Relaxed structures: P63/mcm Nb5N6(10-12) on P-31m PbSb2O6(10-11)

1 cell of Nb5N6(10-12) on 2 of PbSb2O6(10-11), with [1-210] along [1-210]; the film is strained by +2.7% and +2.2% in the plane and −1.4% along its normal. The learned potential PET-MAD placed the film on the substrate, for up to three pairs of terminations. DFT then relaxed up to 6 Å on each side of the interface, with the rest of the substrate held and the rest of the film rigid, and the same atoms of each slab alone.

The interface (48 N, 40 Nb, 72 O, 12 Pb and 24 Sb atoms), relaxed in r2SCAN+rVV10:
196
Lattice="5.3133 0 0 0 14.1132 0 0 0 48" pbc="T T F"
O 3.779 2.981 7.144
O 1.122 10.037 7.144
O 4.847 0.245 7.234
O 2.191 7.301 7.234
O 1.042 3.649 7.833
O 3.699 10.706 7.833
Sb 5.312 1.946 7.86
Sb 2.656 9.003 7.86
Pb 0.26 6.233 8.18
Pb 2.916 13.289 8.18
O 1.765 1.343 8.617
O 4.421 8.4 8.617
Sb 2.71 3.119 8.784
Sb 0.053 10.176 8.784
O 3.306 4.975 9.225
O 0.65 12.031 9.225
O 4.314 2.139 9.536
O 1.657 9.196 9.536
O 0.995 6.104 10.528
O 3.652 13.16 10.528
O 1.994 3.312 10.657
O 4.65 10.369 10.657
Sb 2.663 5.131 11.106
Sb 0.007 12.187 11.106
O 3.654 6.834 11.419
O 0.997 13.891 11.419
Pb 0.033 2.14 11.76
Pb 2.689 9.197 11.76
O 4.305 4.439 12.008
O 1.649 11.496 12.008
Sb 0 6.14 12.289
Sb 2.657 13.196 12.289
O 3.297 0.922 12.731
O 0.641 7.979 12.731
O 1.649 5.163 12.85
O 4.305 12.219 12.85
O 1.008 2.06 14.054
O 3.664 9.117 14.054
O 4.672 6.301 14.174
O 2.016 13.358 14.174
Sb 2.657 1.083 14.615
Sb 0 8.14 14.615
O 3.664 2.784 14.896
O 1.008 9.841 14.896
Pb 2.657 5.112 15.196
Pb 0 12.168 15.196
O 4.305 0.383 15.497
O 1.649 7.439 15.497
Sb 0 2.084 15.778
Sb 2.657 9.14 15.778
O 0.641 3.923 16.219
O 3.297 10.979 16.219
O 1.649 1.107 16.339
O 4.305 8.163 16.339
O 3.664 5.061 17.543
O 1.008 12.117 17.543
O 4.672 2.245 17.662
O 2.016 9.301 17.662
Sb 0 4.084 18.103
Sb 2.657 11.14 18.103
O 1.008 5.785 18.384
O 3.664 12.841 18.384
Pb 2.657 1.056 18.685
Pb 0 8.112 18.685
O 1.649 3.383 18.986
O 4.305 10.44 18.986
Sb 2.657 5.084 19.266
Sb 0 12.141 19.266
O 3.297 6.923 19.708
O 0.641 13.98 19.708
O 4.305 4.107 19.827
O 1.649 11.164 19.827
O 3.664 1.005 21.031
O 1.008 8.061 21.031
O 2.016 5.245 21.151
O 4.672 12.302 21.151
Sb 0 0.028 21.592
Sb 2.657 7.084 21.592
O 0.98 1.735 21.875
O 3.661 8.791 21.894
Pb 2.693 11.132 22.183
Pb 5.267 4.017 22.256
O 1.65 13.452 22.447
O 4.306 6.406 22.508
Sb 2.639 1.05 22.744
Sb 0.008 8.104 22.755
O 0.698 9.913 23.183
O 4.27 0.045 23.285
O 3.161 2.885 23.271
O 1.671 7.13 23.336
O 3.782 10.999 24.505
O 1.977 1.079 24.64
O 0.727 3.787 24.59
O 4.801 8.242 24.683
Sb 0.132 10.121 25.092
Sb 2.407 2.971 25.167
O 1.012 11.867 25.348
Pb 5.253 0.181 25.552
O 3.168 4.738 25.599
Pb 2.667 7.337 25.569
O 1.87 9.544 25.876
O 4.109 2.358 25.956
Sb 2.767 11.338 26.23
Sb 4.992 4.108 26.425
O 1.41 2.63 26.922
O 4.573 9.994 26.853
O 1.197 6.656 27.726
O 5.243 13.686 27.813
N 3.57 3.733 28.37
N 2.724 10.767 28.4
Nb 2.647 5.675 28.598
Nb 3.687 12.744 28.639
N 2.673 0.582 28.72
N 3.699 7.641 28.67
Nb 2.035 2.458 28.872
Nb 4.319 9.545 28.894
N 1.035 4.59 29.32
N 5.266 11.666 29.4
Nb 0.186 6.724 29.521
Nb 0.863 13.772 29.587
N 0.173 1.732 29.808
N 0.866 8.789 29.784
Nb 4.743 3.705 29.973
Nb 1.56 10.785 29.983
N 3.726 5.667 30.404
N 2.621 12.722 30.438
Nb 2.711 7.664 30.647
Nb 3.635 0.618 30.679
N 3.553 9.623 30.828
N 2.8 2.577 30.851
N 0.93 6.729 31.534
N 0.103 13.796 31.569
Nb 0.998 1.693 31.836
Nb 0.039 8.738 31.82
N 0.003 3.706 32.046
N 1.032 10.749 32.056
Nb 4.518 5.735 32.3
Nb 1.827 12.794 32.316
N 3.585 7.656 32.637
N 2.757 0.605 32.661
Nb 3.567 2.688 32.889
Nb 2.78 9.737 32.882
N 2.761 4.764 33.172
N 3.583 11.818 33.174
Nb 1.842 6.678 33.453
Nb 4.499 13.74 33.466
N 0.011 1.658 33.758
N 1.018 8.715 33.756
Nb 0.986 3.679 33.979
Nb 0.044 10.735 33.975
N 0.103 5.677 34.244
N 0.921 12.732 34.244
N 2.763 2.712 34.911
N 3.579 9.77 34.911
Nb 3.642 4.709 35.177
Nb 2.7 11.763 35.174
N 2.676 6.732 35.395
N 3.668 13.786 35.395
Nb 4.529 1.687 35.706
Nb 1.811 8.735 35.705
N 0.097 3.646 35.965
N 0.932 10.698 35.961
Nb 0.92 5.696 36.254
Nb 0.11 12.75 36.252
N 0.938 0.704 36.512
N 0.089 7.759 36.512
Nb 1.823 2.687 36.798
Nb 4.515 9.746 36.796
N 2.655 4.681 37.137
N 3.687 11.738 37.134
Nb 3.623 6.682 37.32
Nb 2.718 13.738 37.318
N 3.563 1.635 37.599
N 2.776 8.693 37.599
N 0.13 5.745 38.287
N 0.9 12.802 38.286
Nb 0.024 0.687 38.483
Nb 1.002 7.747 38.485
N 0.997 2.741 38.713
N 0.032 9.792 38.714
Nb 2.083 4.615 39.235
Nb 4.261 11.66 39.238
N 2.801 6.652 39.396
N 3.541 13.708 39.391
Nb 2.756 1.633 39.511
Nb 3.587 8.689 39.513
N 3.651 3.632 39.998
N 2.692 10.691 39.996
Nb 4.731 5.861 40.055
Nb 1.615 12.922 40.054
N 1.048 0.739 40.473
Nb 0.106 2.742 40.466
N 5.293 7.795 40.476
Nb 0.923 9.799 40.469
N 0.797 4.639 40.84
N 0.236 11.699 40.84

The strained slab of P63/mcm Nb5N6(10-12) alone (48 N and 40 Nb atoms), relaxed in r2SCAN+rVV10:
88
Lattice="5.3133 0 0 0 14.1132 0 0 0 25.6" pbc="T T F"
N 3.306 3.579 6.446
N 2.935 10.637 6.445
N 2.587 0.518 6.926
Nb 2.681 5.485 6.909
N 3.653 7.574 6.925
Nb 3.559 12.542 6.91
Nb 1.982 2.405 7.282
Nb 4.258 9.461 7.282
N 0.905 4.662 7.386
N 0.022 11.72 7.386
Nb 0.015 6.628 7.906
Nb 0.912 13.686 7.907
N 0.072 1.686 8.024
N 0.855 8.742 8.022
Nb 4.576 3.785 8.135
Nb 1.664 10.842 8.135
N 3.512 5.589 8.691
N 2.727 12.646 8.691
Nb 3.637 0.58 8.881
Nb 2.603 7.636 8.88
N 2.744 2.556 9.073
N 3.496 9.612 9.072
N 0.863 6.709 9.8
N 0.063 13.766 9.802
Nb 0.922 1.652 10.06
Nb 0.004 8.708 10.059
N 5.271 3.648 10.229
N 0.969 10.704 10.227
Nb 4.477 5.604 10.484
Nb 1.762 12.661 10.484
N 2.729 0.56 10.848
N 3.51 7.616 10.847
Nb 3.521 2.647 11.115
Nb 2.72 9.703 11.114
N 2.715 4.713 11.404
N 3.525 11.77 11.403
Nb 1.798 6.637 11.694
Nb 4.44 13.693 11.697
N 5.273 1.612 11.982
N 0.967 8.669 11.98
Nb 0.935 3.633 12.203
Nb 5.306 10.69 12.199
N 0.052 5.631 12.468
N 0.87 12.687 12.468
N 2.712 2.666 13.136
N 3.528 9.725 13.136
Nb 3.591 4.663 13.401
Nb 2.649 11.717 13.398
N 2.624 6.686 13.619
N 3.617 13.74 13.619
Nb 4.478 1.641 13.93
Nb 1.76 8.689 13.929
N 0.046 3.6 14.189
N 0.88 10.652 14.185
Nb 0.869 5.65 14.478
Nb 0.059 12.704 14.477
N 0.886 0.658 14.737
N 0.038 7.713 14.736
Nb 1.772 2.641 15.022
Nb 4.464 9.7 15.021
N 2.604 4.636 15.361
N 3.635 11.692 15.359
Nb 3.572 6.636 15.545
Nb 2.666 13.692 15.543
N 3.512 1.589 15.823
N 2.725 8.647 15.823
N 0.078 5.699 16.511
N 0.849 12.757 16.51
Nb 5.286 0.641 16.707
Nb 0.951 7.701 16.709
N 0.946 2.695 16.937
N 5.294 9.746 16.938
Nb 2.032 4.569 17.459
Nb 4.21 11.614 17.462
N 2.75 6.607 17.621
N 3.49 13.662 17.615
Nb 2.705 1.587 17.736
Nb 3.536 8.643 17.737
N 3.599 3.586 18.222
N 2.641 10.645 18.22
Nb 4.68 5.816 18.279
Nb 1.564 12.876 18.278
N 0.996 0.693 18.697
Nb 0.055 2.696 18.69
N 5.242 7.75 18.701
Nb 0.872 9.753 18.693
N 0.745 4.594 19.064
N 0.185 11.653 19.064
